Relaxed structures: LaAg5

One point defect at a time was put into LaAg5: La-on-Ag antisite (16-fold site); Ag-on-La antisite; N interstitial. The perfect cell has 24 atoms. Its lattice was held, and the atoms relaxed.

LaAg5 (F-43m), relaxed in r2SCAN+D4:
{"group": "F-43m", "cell": {"a": 7.855}, "sites": [["Ag", "4d", 0.25, 0.25, 0.75], ["Ag", "16e", 0.124, 0.124, 0.376], ["La", "4a", 0, 0, 0]]}

A neutral La-on-Ag antisite (16-fold site) in LaAg5 (F-43m), 24-atom cell, relaxed in r2SCAN:
{"group": "P-43m", "cell": {"a": 7.891}, "sites": [["Ag", "3d", 0, 0, 0.5], ["Ag", "4e", 0.1265, 0.1265, 0.1265], ["Ag", "12i", 0.1249, 0.3738, 0.3738], ["La", "1b", 0.5, 0.5, 0.5], ["La", "4e", 0.2411, 0.2411, 0.7589]]}

A neutral La-on-Ag antisite (16-fold site) in LaAg5 (F-43m), 24-atom cell, relaxed in PBEsol:
{"group": "P-43m", "cell": {"a": 7.789}, "sites": [["Ag", "3d", 0, 0, 0.5], ["Ag", "4e", 0.1262, 0.1262, 0.1262], ["Ag", "12i", 0.1243, 0.3735, 0.3735], ["La", "1b", 0.5, 0.5, 0.5], ["La", "4e", 0.2419, 0.2419, 0.7581]]}

A neutral La-on-Ag antisite (16-fold site) in LaAg5 (F-43m), 24-atom cell, relaxed in r2SCAN+D4:
{"group": "P-43m", "cell": {"a": 7.855}, "sites": [["Ag", "3d", 0, 0, 0.5], ["Ag", "4e", 0.1264, 0.1264, 0.1264], ["Ag", "12i", 0.1246, 0.3736, 0.3736], ["La", "1b", 0.5, 0.5, 0.5], ["La", "4e", 0.2416, 0.2416, 0.7584]]}

A neutral Ag-on-La antisite in LaAg5 (F-43m), 24-atom cell, relaxed in r2SCAN:
{"group": "P-43m", "cell": {"a": 7.891}, "sites": [["Ag", "1a", 0, 0, 0], ["Ag", "4e", 0.2427, 0.2427, 0.7573], ["Ag", "4e", 0.3753, 0.3753, 0.3753], ["Ag", "12i", 0.1207, 0.1207, 0.3687], ["La", "3c", 0, 0.5, 0.5]]}

A neutral Ag-on-La antisite in LaAg5 (F-43m), 24-atom cell, relaxed in PBEsol:
{"group": "P-43m", "cell": {"a": 7.789}, "sites": [["Ag", "1a", 0, 0, 0], ["Ag", "4e", 0.2436, 0.2436, 0.7564], ["Ag", "4e", 0.3752, 0.3752, 0.3752], ["Ag", "12i", 0.1209, 0.1209, 0.3689], ["La", "3c", 0, 0.5, 0.5]]}

A neutral Ag-on-La antisite in LaAg5 (F-43m), 24-atom cell, relaxed in r2SCAN+D4:
{"group": "P-43m", "cell": {"a": 7.855}, "sites": [["Ag", "1a", 0, 0, 0], ["Ag", "4e", 0.2431, 0.2431, 0.7569], ["Ag", "4e", 0.3752, 0.3752, 0.3752], ["Ag", "12i", 0.1208, 0.1208, 0.3687], ["La", "3c", 0, 0.5, 0.5]]}

A neutral N interstitial in LaAg5 (F-43m), 24-atom cell, relaxed in r2SCAN:
{"group": "Cmm2", "cell": {"a": 11.16, "b": 11.16, "c": 7.891}, "sites": [["Ag", "2a", 0, 0, 0.6877], ["Ag", "2b", 0, 0.5, 0.7615], ["Ag", "4c", 0.25, 0.25, 0.2524], ["Ag", "4d", 0.1166, 0.5, 0.1267], ["Ag", "4d", 0.1499, 0, 0.1524], ["Ag", "4e", 0, 0.1242, 0.3765], ["Ag", "4e", 0, 0.3693, 0.375], ["Ag", "8f", 0.1255, 0.2433, 0.6221], ["Ag", "8f", 0.2301, 0.3733, 0.8814], ["La", "4d", 0.2387, 0.5, 0.5045], ["La", "4e", 0, 0.2075, 0.9901], ["N", "2a", 0, 0, 0.9609]]}

A neutral N interstitial in LaAg5 (F-43m), 24-atom cell, relaxed in PBEsol:
{"group": "Cmm2", "cell": {"a": 11.015, "b": 11.015, "c": 7.789}, "sites": [["Ag", "2a", 0, 0, 0.6894], ["Ag", "2b", 0, 0.5, 0.759], ["Ag", "4c", 0.25, 0.25, 0.2526], ["Ag", "4d", 0.1173, 0.5, 0.1268], ["Ag", "4d", 0.1479, 0, 0.1503], ["Ag", "4e", 0, 0.1248, 0.3757], ["Ag", "4e", 0, 0.3705, 0.3766], ["Ag", "8f", 0.1254, 0.2438, 0.6229], ["Ag", "8f", 0.233, 0.3737, 0.8811], ["La", "4d", 0.2397, 0.5, 0.5043], ["La", "4e", 0, 0.2134, 0.9911], ["N", "2a", 0, 0, 0.9604]]}

A neutral N interstitial in LaAg5 (F-43m), 24-atom cell, relaxed in r2SCAN+D4:
{"group": "Cmm2", "cell": {"a": 11.109, "b": 11.109, "c": 7.855}, "sites": [["Ag", "2a", 0, 0, 0.6877], ["Ag", "2b", 0, 0.5, 0.7611], ["Ag", "4c", 0.25, 0.25, 0.2521], ["Ag", "4d", 0.1167, 0.5, 0.1264], ["Ag", "4d", 0.1496, 0, 0.1524], ["Ag", "4e", 0, 0.1245, 0.3762], ["Ag", "4e", 0, 0.3696, 0.3751], ["Ag", "8f", 0.1254, 0.2435, 0.6223], ["Ag", "8f", 0.231, 0.3734, 0.8815], ["La", "4d", 0.2389, 0.5, 0.5047], ["La", "4e", 0, 0.2091, 0.9905], ["N", "2a", 0, 0, 0.9607]]}
